Relaxed structures from a DFT study of F on O's site in a stack of amorphous SiO2 between TiN(001) electrodes with 1.7 more O per nm²

They can include metastable forms and reference structures, such as a clean host or a free molecule. Learned potentials proposed many of the starting structures, and made any amorphous part.

A periodic cell (FN65O91Si44Ti65), relaxed in r2SCAN:
266
Lattice="10.79 0 0 0 10.79 0 -0.142 -1.2255 29.3194" pbc="T T T"
N 3.228 2.689 0.036
N 4.896 5.166 0.027
N 2.391 6.875 0.025
N 4.008 9.329 0.04
N 1.545 0.214 0.11
Ti 3.628 0.563 0.099
N 5.736 1.026 0.108
Ti 7.817 1.378 0.131
N 9.921 1.857 0.094
Ti 9.575 3.954 0.097
N 0.769 4.345 0.054
N 9.028 6.027 0.137
Ti 4.428 7.306 0.056
N 6.576 7.696 0.098
N 10.675 8.515 0.13
N 8.242 10.175 0.053
Ti 1.194 2.276 0.201
Ti 2.813 4.765 0.159
Ti 8.641 8.116 0.21
Ti 10.283 10.6 0.221
N 3.66 0.617 2.149
N 5.335 3.116 2.113
N 2.828 4.777 2.139
Ti 4.933 5.181 2.131
N 6.976 5.595 2.12
N 4.472 7.254 2.136
N 1.988 8.921 2.139
N 6.134 9.75 2.142
Ti 1.593 0.157 2.202
Ti 5.727 1.039 2.158
N 7.799 1.464 2.155
Ti 9.868 1.894 2.204
N 1.178 2.282 2.167
Ti 3.306 2.692 2.15
N 9.452 3.941 2.152
Ti 0.716 4.39 2.187
Ti 9.036 5.984 2.188
N 0.331 6.432 2.153
Ti 2.409 6.896 2.164
Ti 6.524 7.65 2.179
N 8.63 8.09 2.19
Ti 10.751 8.478 2.214
Ti 4.042 9.333 2.151
Ti 8.194 10.186 2.199
N 10.287 10.582 2.196
Ti 7.377 3.534 2.269
Ti 3.669 0.625 4.236
N 1.587 0.199 4.293
N 5.721 1.031 4.272
Ti 7.79 1.429 4.296
N 9.882 1.868 4.315
Ti 1.184 2.28 4.309
N 3.242 2.695 4.261
Ti 5.291 3.117 4.304
N 7.391 3.536 4.285
Ti 9.481 3.957 4.264
N 0.751 4.365 4.293
Ti 2.825 4.776 4.255
N 4.896 5.19 4.259
Ti 6.955 5.616 4.254
N 9.046 6.015 4.301
Ti 0.338 6.435 4.298
N 2.401 6.856 4.279
Ti 4.474 7.262 4.278
N 6.548 7.682 4.289
Ti 8.631 8.088 4.311
N 10.716 8.49 4.297
Ti 1.988 8.921 4.347
N 4.064 9.34 4.281
Ti 6.149 9.743 4.29
N 8.211 10.157 4.298
Ti 10.284 10.561 4.3
Ti 9.876 1.881 6.347
N 10.29 -0.217 6.416
Ti 1.613 0.202 6.403
N 3.662 0.635 6.437
Ti 5.72 1.031 6.385
N 7.804 1.459 6.428
N 1.156 2.28 6.376
Ti 3.209 2.686 6.356
N 5.317 3.124 6.397
Ti 7.43 3.563 6.395
Ti 0.694 4.358 6.411
N 2.819 4.776 6.398
Ti 4.929 5.214 6.387
N 6.97 5.602 6.446
Ti 9.023 5.966 6.417
Ti 2.417 6.852 6.39
N 4.476 7.271 6.414
Ti 6.539 7.655 6.391
N 8.63 8.075 6.41
Ti 10.714 8.483 6.399
N 2.001 8.92 6.433
Ti 4.082 9.365 6.403
N 6.144 9.749 6.416
Ti 8.197 10.164 6.392
N 9.459 3.923 6.473
N 0.328 6.423 6.452
Ti 7.736 1.434 8.42
Ti 1.259 2.284 8.388
N 3.229 2.736 8.396
Ti 5.289 3.134 8.369
Ti 2.843 4.77 8.414
Ti 4.467 7.275 8.444
Ti 8.62 8.053 8.402
Ti 2.01 8.943 8.446
Ti 10.268 10.434 8.429
N 1.591 0.196 8.49
N 5.749 1.063 8.521
N 7.376 3.539 8.521
N 0.729 4.306 8.454
N 4.878 5.197 8.532
N 2.441 6.85 8.499
N 6.544 7.669 8.455
N 10.704 8.477 8.548
N 4.064 9.391 8.501
N 8.233 10.159 8.482
N 9.027 6.026 8.552
Ti 0.374 6.438 8.631
Ti 6.165 9.768 8.561
Ti 3.709 0.689 8.68
Ti 6.897 5.628 8.741
Ti 9.389 4.088 8.792
N 9.821 1.769 9.032
O 6.349 9.615 10.449
O 1.158 2.086 10.537
O 0.634 6.087 10.483
O 3.662 1.423 10.586
Si 10.428 1.46 10.594
O 6.815 5.833 10.646
O 10.495 -0.216 10.698
O 9.332 4.15 10.733
O 2.657 4.1 10.871
O 4.162 8.036 10.935
O 1.747 8.759 10.964
Si 2.628 2.453 11.216
Si 1.532 5.208 11.457
Si 5.448 8.932 11.525
Si 0.663 9.719 11.712
O 8.55 7.53 11.809
Si 2.829 7.849 11.852
O 9.874 2.013 12.013
Si 7.154 6.647 11.956
Si 9.897 3.662 12.144
O 2.459 6.33 12.202
O 0.588 4.306 12.421
O 6.112 7.78 12.438
O 4.923 10.084 12.546
O 1.431 0.029 12.561
O 10.671 8.772 12.729
O 2.539 2.297 12.86
Si 9.364 7.957 13.131
O 7.303 5.752 13.321
O 3.013 8.541 13.32
O 9.131 3.964 13.558
Si 2.053 0.993 13.677
Si 4.059 9.679 13.83
O 9.75 6.571 13.901
Si 8.641 5.382 14.125
O 8.546 8.914 14.182
O 3.277 0.191 14.396
O 0.916 1.25 14.815
O 5.026 9.056 14.965
O 8.401 5.407 15.749
Si 8.729 9.261 15.748
O 9.991 -0.505 15.981
Si 0.424 0.57 16.196
O 7.239 9.707 16.336
Si 5.667 9.198 16.418
O 9.217 7.9 16.496
Si 9.142 6.338 16.833
O 1.821 0.079 16.919
O 10.634 5.678 17.117
O 4.55 -0.676 17.233
O 10.55 1.688 17.156
O 5.69 7.731 17.157
Si 3.036 -0.482 17.825
O 2.397 8.803 18.146
O 8.463 6.269 18.297
F 1.873 6.104 18.444
Si 0.391 5.146 18.518
Si 10.508 2.135 18.691
O 0.543 3.58 18.685
Si 5.631 7.307 18.712
O 6.096 5.765 18.935
Si 2.598 7.586 19.122
O 3.281 0.398 19.173
O 8.967 2.248 19.195
O 4.097 7.163 19.25
O 6.286 8.565 19.521
O 0.522 1.095 19.616
O 6.871 0.514 19.733
O 10.469 5.742 19.816
Si 8.918 6.277 19.849
O 6.642 3.169 19.947
Si 7.669 1.897 20.141
Si 6.467 4.772 20.184
O 8.943 7.742 20.438
O 1.817 7.723 20.49
Si 6.348 9.916 20.463
O 7.933 5.293 20.663
Si 3.466 0.282 20.801
O 10.132 -0.848 20.936
O 2.45 5.207 20.906
O 4.816 -0.64 21.007
Si 0.492 0.288 21.032
O 5.273 5.049 21.229
O 1.999 -0.292 21.282
Si 8.995 8.94 21.517
O 7.497 9.576 21.568
O 3.684 1.637 21.662
O 8.193 1.68 21.658
Si 1.982 6.608 21.682
Si 3.816 5.162 21.884
O 0.012 1.319 22.168
O 0.654 6.648 22.516
O 3.41 6.647 22.501
Si 9.349 1.659 22.819
O 3.615 3.98 22.906
O 9.474 8.379 22.944
Si 3.678 2.383 23.127
O 9.109 5.821 23.168
O 9.489 3.17 23.348
Si 10.171 7.004 23.466
O 7.079 4.079 23.692
O 5.142 2.163 23.817
O 2.309 2.074 23.931
Si 8.652 4.446 23.9
O 9.04 0.54 23.962
Si 6.116 3.156 24.664
O -0.032 7.186 24.943
O 1.778 9.187 25.036
O 3.855 0.13 25.1
Si 1.427 2.171 25.302
O 0.304 1.02 25.408
O 9.068 4.715 25.419
Si 9.693 0.202 25.456
O 0.658 3.567 25.501
O 5.126 4.162 25.454
O 4.148 8.239 25.504
O 7.149 2.41 25.646
O 6.281 6.588 25.568
Si 3.215 9.524 25.684
O 10.099 9.474 25.845
Si 0.568 8.416 25.852
Si 10.216 4.154 26.41
Si 5.789 5.264 26.435
Si 5.291 7.577 26.427
O 2.482 1.953 26.515
O 8.611 0.614 26.592
Si 3.739 0.915 26.578
Si 7.958 2.08 27.024
O 3.232 -0.571 27.229
O 4.994 1.588 27.233
O 9.398 2.938 27.192
O 4.632 6.201 27.22
O 1.225 7.978 27.234
O 6.878 4.603 27.36
O -0.004 5.226 27.405
O 5.991 8.609 27.378
N 7.375 2.112 28.645
Ti 1.728 7.717 29.124
Ti 5.105 1.848 29.188
Ti 6.83 4.491 29.29
Ti 0.188 5.24 29.291
Ti 6.054 8.528 29.302

A periodic cell (FN65O91Si44Ti65), relaxed in r2SCAN:
266
Lattice="10.79 0 0 0 10.79 0 -0.142 -1.2255 29.3194" pbc="T T T"
N 3.238 2.7 0.036
N 4.909 5.177 0.029
N 2.403 6.886 0.031
N 4.019 9.341 0.046
N 1.555 0.225 0.116
Ti 3.639 0.573 0.106
N 5.746 1.039 0.112
Ti 7.826 1.386 0.14
N 9.934 1.866 0.099
Ti 9.594 3.965 0.107
N 0.783 4.355 0.063
N 9.042 6.037 0.137
Ti 4.437 7.319 0.065
N 6.586 7.708 0.105
N 10.685 8.523 0.132
N 8.253 10.186 0.058
Ti 1.206 2.285 0.207
Ti 2.825 4.778 0.166
Ti 8.654 8.127 0.215
Ti 10.294 10.611 0.226
N 5.345 3.127 2.116
N 2.839 4.787 2.145
Ti 4.945 5.191 2.135
N 6.988 5.605 2.124
N 4.482 7.265 2.143
N 1.998 8.931 2.143
N 6.144 9.761 2.148
Ti 1.603 0.167 2.208
N 3.67 0.628 2.154
Ti 5.737 1.05 2.164
N 7.81 1.474 2.161
Ti 9.879 1.904 2.208
N 1.189 2.292 2.173
Ti 3.316 2.702 2.155
N 9.463 3.951 2.158
Ti 0.728 4.4 2.195
Ti 9.047 5.995 2.192
N 0.342 6.442 2.157
Ti 2.419 6.907 2.169
Ti 6.535 7.66 2.185
N 8.641 8.1 2.195
Ti 10.761 8.487 2.218
Ti 4.052 9.343 2.158
Ti 8.206 10.195 2.204
N 10.298 10.591 2.201
Ti 7.387 3.545 2.274
Ti 3.678 0.635 4.24
N 1.596 0.208 4.298
N 5.731 1.041 4.277
Ti 7.8 1.439 4.301
N 9.891 1.877 4.32
Ti 1.193 2.29 4.314
N 3.252 2.705 4.265
Ti 5.301 3.127 4.309
N 7.401 3.546 4.289
Ti 9.49 3.966 4.268
N 0.761 4.375 4.298
Ti 2.836 4.786 4.259
N 4.906 5.2 4.264
Ti 6.965 5.626 4.256
N 9.056 6.025 4.306
Ti 0.347 6.444 4.303
N 2.41 6.866 4.284
Ti 4.484 7.271 4.284
N 6.557 7.691 4.294
Ti 8.641 8.098 4.316
N 10.726 8.5 4.301
N 4.074 9.35 4.286
Ti 6.159 9.753 4.294
N 8.221 10.166 4.303
Ti 10.293 10.57 4.306
Ti 1.997 8.931 4.351
N 10.299 -0.208 6.42
Ti 1.623 0.21 6.407
N 3.671 0.644 6.441
Ti 5.728 1.04 6.39
N 7.813 1.468 6.433
Ti 9.885 1.89 6.355
N 1.165 2.289 6.379
Ti 3.219 2.696 6.36
N 5.326 3.134 6.401
Ti 7.438 3.573 6.399
Ti 0.702 4.368 6.414
N 2.828 4.786 6.403
Ti 4.938 5.223 6.391
N 6.979 5.611 6.449
Ti 9.03 5.975 6.421
Ti 2.426 6.861 6.396
N 4.484 7.28 6.42
Ti 6.548 7.664 6.397
N 8.639 8.083 6.415
Ti 10.722 8.492 6.403
N 2.01 8.929 6.437
Ti 4.092 9.374 6.408
N 6.153 9.758 6.422
Ti 8.205 10.172 6.397
N 9.468 3.933 6.477
N 0.336 6.432 6.457
Ti 10.276 -0.348 8.431
Ti 7.743 1.442 8.423
Ti 1.267 2.293 8.39
N 3.237 2.744 8.399
Ti 5.298 3.143 8.373
Ti 2.851 4.779 8.421
Ti 4.475 7.284 8.45
Ti 8.627 8.061 8.408
N 1.6 0.204 8.492
N 5.756 1.072 8.526
N 7.384 3.548 8.524
N 0.738 4.315 8.456
N 4.886 5.206 8.536
N 2.448 6.858 8.505
N 6.553 7.677 8.462
Ti 2.017 8.952 8.452
N 4.072 9.401 8.505
N 8.24 10.167 8.487
N 9.033 6.033 8.555
Ti 0.383 6.448 8.636
N 10.712 8.485 8.552
Ti 6.173 9.776 8.57
Ti 3.717 0.699 8.687
Ti 9.397 4.097 8.796
Ti 6.903 5.637 8.754
N 9.831 1.779 9.025
O 1.163 2.096 10.533
O 0.637 6.096 10.484
O 6.353 9.62 10.455
O 3.667 1.433 10.589
Si 10.435 1.469 10.59
O 10.499 -0.206 10.692
O 9.34 4.154 10.729
O 6.814 5.83 10.652
O 2.662 4.112 10.868
O 4.165 8.048 10.938
O 1.749 8.768 10.963
Si 2.631 2.465 11.216
Si 1.536 5.219 11.46
Si 5.454 8.936 11.534
Si 0.662 9.726 11.711
O 8.547 7.53 11.799
Si 2.832 7.861 11.854
O 9.878 2.019 12.007
Si 7.156 6.645 11.964
Si 9.9 3.668 12.144
O 2.463 6.341 12.201
O 0.592 4.311 12.417
O 6.112 7.779 12.442
O 1.432 0.039 12.554
O 4.932 10.091 12.554
O 10.662 8.781 12.72
O 2.534 2.31 12.858
Si 9.361 7.953 13.124
O 7.31 5.755 13.328
O 3.013 8.559 13.318
O 9.131 3.964 13.551
Si 2.049 1.005 13.672
Si 4.054 9.698 13.832
O 9.759 6.567 13.882
Si 8.651 5.381 14.135
O 8.526 8.898 14.172
O 3.276 0.214 14.392
O 0.915 1.243 14.813
O 5.004 9.096 14.987
Si 8.73 9.221 15.742
O 8.426 5.394 15.753
O 10.016 -0.567 15.947
Si 0.399 0.552 16.178
Si 5.651 9.235 16.434
O 7.243 9.682 16.352
O 9.223 7.87 16.476
Si 9.196 6.308 16.845
O 1.807 0.094 16.948
O 10.412 1.661 17.057
O 10.666 5.661 17.129
O 5.598 7.751 17.147
O 4.588 -0.551 17.249
Si 3.097 -0.232 17.867
O 8.471 6.285 18.295
F 1.932 4.959 18.444
Si 0.372 4.989 18.517
Si 10.108 2.008 18.589
Si 5.641 7.257 18.676
O 2.635 9.226 18.702
O 10.577 3.523 18.799
O 6.077 5.718 18.905
O 8.551 1.845 19.032
O 3.356 0.86 19.101
O 4.209 7.291 19.443
O 6.395 8.536 19.418
O 0.214 0.999 19.476
O 10.573 5.854 19.769
Si 8.993 6.235 19.827
O 6.437 0.507 19.933
Si 3.325 8.502 19.941
O 6.481 3.164 20.028
Si 7.41 1.83 20.185
Si 6.475 4.789 20.204
Si 6.25 9.777 20.425
O 8.841 7.661 20.517
O 8.008 5.178 20.578
O 4.404 9.765 20.644
Si 3.332 0.444 20.668
Si 0.291 0.308 20.926
O 2.576 5.406 21.006
O 9.993 9.903 20.978
O 1.871 -0.086 21.1
O 2.282 8.081 21.05
O 5.387 5.231 21.314
Si 8.884 8.87 21.563
O 7.343 9.497 21.592
O 8.068 1.647 21.653
O 3.912 1.404 21.782
Si 2.143 6.712 21.915
Si 3.914 5.191 21.968
O 10.679 1.348 22.075
O 0.69 6.733 22.535
O 3.74 3.828 22.734
Si 9.251 1.646 22.796
O 3.494 6.522 22.861
O 9.388 8.353 22.995
Si 3.766 2.295 23.171
O 9.154 5.79 23.15
O 9.419 3.138 23.348
Si 10.179 7.002 23.472
O 7.064 4.116 23.731
O 9 0.51 23.937
O 2.343 2.07 23.902
O 5.194 2.122 23.92
Si 8.649 4.449 23.909
Si 6.137 3.176 24.72
O -0.041 7.178 24.959
O 1.782 9.172 25.027
O 3.844 0.128 25.095
O 0.299 1.02 25.324
Si 1.432 2.164 25.264
Si 9.692 0.197 25.423
O 9.09 4.718 25.421
O 0.67 3.564 25.465
O 5.119 4.175 25.482
O 4.159 8.252 25.508
O 6.285 6.602 25.576
O 7.188 2.441 25.679
Si 3.21 9.521 25.689
O 10.106 9.478 25.827
Si 0.568 8.412 25.855
Si 10.245 4.154 26.402
Si 5.3 7.596 26.436
O 2.466 1.94 26.493
Si 5.79 5.285 26.451
O 8.64 0.621 26.581
Si 3.735 0.916 26.576
Si 8.001 2.082 27.04
O 3.231 -0.567 27.229
O 4.987 1.597 27.226
O 9.439 2.94 27.197
O 4.636 6.224 27.231
O 1.23 7.994 27.239
O 6.888 4.628 27.367
O 0.038 5.218 27.4
O 6.002 8.628 27.384
N 7.399 2.115 28.648
Ti 1.738 7.726 29.14
Ti 5.11 1.857 29.188
Ti 6.84 4.507 29.296
Ti 0.199 5.249 29.292
Ti 6.063 8.538 29.311

A periodic cell (FN65O91Si44Ti65, net moment 1 μB), relaxed in r2SCAN:
266
Lattice="10.79 0 0 0 10.79 0 -0.142 -1.2255 29.3194" pbc="T T T"
N 3.222 2.687 0.047
N 4.893 5.16 0.036
N 2.383 6.881 0.03
N 3.992 9.326 0.044
N 1.538 0.204 0.112
Ti 3.618 0.557 0.093
N 5.731 1.023 0.117
Ti 7.814 1.378 0.133
N 9.917 1.854 0.102
Ti 9.569 3.95 0.094
N 0.765 4.343 0.061
Ti 4.416 7.312 0.054
N 6.573 7.698 0.114
N 10.676 8.513 0.137
N 8.238 10.171 0.059
Ti 1.187 2.276 0.199
Ti 2.809 4.756 0.16
N 9.021 6.026 0.153
Ti 8.636 8.115 0.216
Ti 10.277 10.599 0.224
N 3.655 0.614 2.148
N 5.33 3.113 2.118
N 2.823 4.775 2.14
Ti 4.928 5.178 2.133
N 6.97 5.593 2.126
N 4.466 7.252 2.139
N 6.128 9.748 2.147
Ti 1.589 0.148 2.206
Ti 5.721 1.035 2.162
N 7.795 1.462 2.158
Ti 9.865 1.892 2.208
N 1.173 2.278 2.166
Ti 3.3 2.689 2.155
N 9.447 3.938 2.154
Ti 0.711 4.389 2.193
Ti 9.032 5.981 2.196
N 0.327 6.43 2.159
Ti 2.404 6.897 2.169
Ti 6.516 7.65 2.188
N 8.627 8.089 2.194
Ti 10.754 8.477 2.221
N 1.984 8.918 2.16
Ti 4.032 9.33 2.154
Ti 8.191 10.183 2.204
N 10.283 10.579 2.2
Ti 7.372 3.531 2.276
Ti 3.665 0.622 4.234
N 1.582 0.196 4.296
N 5.716 1.029 4.275
Ti 7.786 1.425 4.301
N 9.877 1.865 4.32
Ti 1.179 2.278 4.312
N 3.238 2.692 4.264
Ti 5.285 3.115 4.315
N 7.387 3.534 4.289
Ti 9.477 3.953 4.266
N 0.747 4.362 4.297
Ti 2.821 4.773 4.254
N 4.892 5.187 4.264
Ti 6.949 5.614 4.258
N 9.041 6.012 4.307
Ti 0.335 6.433 4.302
N 2.396 6.854 4.285
Ti 4.468 7.259 4.28
N 6.543 7.679 4.296
Ti 8.626 8.088 4.317
N 10.712 8.488 4.303
N 4.059 9.337 4.287
Ti 6.145 9.739 4.295
N 8.207 10.154 4.303
Ti 10.279 10.558 4.302
Ti 1.984 8.919 4.364
N 10.286 -0.22 6.422
Ti 1.613 0.195 6.407
N 3.659 0.632 6.438
Ti 5.713 1.028 6.388
N 7.799 1.456 6.433
Ti 9.872 1.878 6.355
N 1.152 2.277 6.377
Ti 3.207 2.682 6.356
N 5.314 3.122 6.401
Ti 7.427 3.562 6.397
Ti 0.687 4.359 6.413
N 2.815 4.774 6.407
Ti 4.926 5.21 6.392
N 6.965 5.598 6.447
Ti 9.016 5.963 6.416
Ti 2.414 6.852 6.398
N 4.471 7.268 6.427
Ti 6.533 7.649 6.398
N 8.625 8.071 6.417
Ti 10.71 8.479 6.404
N 1.997 8.916 6.446
Ti 4.077 9.364 6.411
N 6.14 9.746 6.423
Ti 8.193 10.159 6.396
N 9.455 3.92 6.473
N 0.323 6.42 6.458
Ti 7.735 1.429 8.423
Ti 1.254 2.281 8.389
N 3.225 2.732 8.392
Ti 5.286 3.133 8.372
N 0.724 4.302 8.45
Ti 2.837 4.765 8.429
Ti 8.615 8.051 8.411
Ti 10.261 10.429 8.437
N 1.592 0.194 8.487
N 5.744 1.06 8.522
N 7.373 3.537 8.523
N 4.875 5.196 8.536
N 9.021 6.019 8.55
N 2.437 6.843 8.504
Ti 4.464 7.271 8.465
N 6.54 7.665 8.46
Ti 2.006 8.942 8.464
N 4.061 9.394 8.502
N 8.228 10.156 8.484
Ti 0.367 6.435 8.647
N 10.698 8.472 8.551
Ti 6.159 9.766 8.581
Ti 3.704 0.692 8.709
Ti 9.385 4.082 8.82
Ti 6.895 5.628 8.774
N 9.823 1.767 9.018
O 6.345 9.612 10.447
O 1.154 2.087 10.518
O 0.62 6.08 10.476
O 3.651 1.425 10.572
Si 10.43 1.452 10.589
O 6.822 5.825 10.643
O 10.497 -0.222 10.674
O 9.334 4.139 10.725
O 2.65 4.102 10.846
O 4.174 8.03 10.914
O 1.769 8.773 10.928
Si 2.617 2.456 11.219
Si 1.53 5.21 11.456
Si 5.452 8.926 11.539
Si 0.671 9.713 11.699
O 8.55 7.526 11.788
Si 2.841 7.861 11.841
O 9.863 2.007 11.994
Si 7.168 6.638 11.968
Si 9.891 3.654 12.154
O 2.462 6.338 12.168
O 0.587 4.294 12.4
O 6.111 7.761 12.429
O 1.426 0.043 12.525
O 4.93 10.078 12.547
O 10.69 8.73 12.675
O 2.527 2.299 12.846
Si 9.374 7.942 13.122
O 7.312 5.728 13.305
O 3.025 8.55 13.299
O 9.124 3.951 13.549
Si 2.033 0.993 13.675
Si 4.069 9.683 13.85
O 9.759 6.541 13.853
Si 8.644 5.371 14.143
O 8.564 8.907 14.15
O 3.268 0.2 14.365
O 0.88 1.25 14.775
O 5.03 9.081 14.983
O 8.398 5.398 15.742
Si 8.751 9.237 15.738
O 10.064 -0.581 15.922
Si 0.425 0.566 16.185
O 7.267 9.726 16.299
Si 5.673 9.271 16.45
O 9.203 7.86 16.45
O 1.876 0.236 16.892
Si 9.166 6.306 16.854
O 10.416 1.62 17.097
O 10.626 5.64 17.101
O 4.598 -0.504 17.192
O 5.661 7.831 17.215
Si 3.097 -0.275 17.846
O 8.448 6.274 18.292
O 2.475 9.088 18.327
F 1.992 5.523 18.384
Si 0.497 5.071 18.47
Si 10.42 2.093 18.633
O 0.431 3.484 18.636
Si 5.562 7.367 18.768
O 6.063 5.83 18.959
O 3.394 0.665 19.162
O 8.9 2.237 19.17
O 4.049 7.25 19.319
O 0.438 1.019 19.526
O 6.266 8.621 19.571
O 6.89 0.531 19.713
Si 2.948 8.368 19.701
O 10.495 5.673 19.76
Si 8.969 6.225 19.824
O 6.591 3.196 19.931
Si 7.622 1.935 20.124
Si 6.448 4.809 20.175
O 1.704 7.652 20.45
Si 6.38 -0.824 20.491
O 8.971 7.687 20.457
O 7.941 5.271 20.643
Si 3.517 0.397 20.778
Si 0.484 0.306 20.977
O 2.418 5.063 20.974
O 10.187 9.903 20.96
O 4.9 -0.454 21.097
O 2.025 -0.167 21.243
O 5.276 5.057 21.257
Si 9.031 8.908 21.497
Si 1.915 6.518 21.581
O 7.558 9.601 21.568
O 8.14 1.737 21.661
O 3.677 1.753 21.673
Si 3.804 5.172 21.886
O -0.025 1.352 22.101
O 3.357 6.676 22.409
O 0.627 6.524 22.508
Si 9.326 1.676 22.776
O 9.499 8.363 22.946
O 3.692 4.058 23.021
Si 3.679 2.453 23.136
O 9.055 5.824 23.203
O 9.474 3.162 23.385
Si 10.175 6.97 23.429
O 7.054 4.075 23.735
O 9.049 0.556 23.947
O 2.308 2.114 23.945
O 5.115 2.145 23.875
Si 8.63 4.441 23.907
Si 6.095 3.145 24.683
O -0.029 7.165 24.926
O 1.775 9.183 25.041
O 3.848 0.127 25.107
Si 1.424 2.184 25.299
Si 9.696 0.205 25.423
O 0.309 1.024 25.426
O 9.041 4.7 25.442
O 0.656 3.575 25.537
O 5.118 4.139 25.518
O 4.142 8.237 25.525
O 6.279 6.583 25.584
O 7.125 2.404 25.685
Si 3.208 9.523 25.678
Si 0.547 8.404 25.808
O 10.095 9.475 25.833
Si 10.198 4.152 26.411
Si 5.788 5.262 26.447
Si 5.288 7.574 26.43
O 2.473 1.957 26.529
O 8.626 0.607 26.59
Si 3.721 0.914 26.569
Si 7.966 2.061 27.022
O 3.223 -0.573 27.236
O 9.392 2.937 27.223
O 4.634 6.204 27.242
O 1.2 7.965 27.217
O 4.975 1.571 27.255
O 6.884 4.628 27.39
O -0.03 5.223 27.426
O 5.99 8.602 27.392
N 7.374 2.098 28.654
Ti 1.706 7.72 29.045
Ti 5.1 1.84 29.17
Ti 6.827 4.495 29.287
Ti 0.182 5.236 29.285
Ti 6.054 8.527 29.295
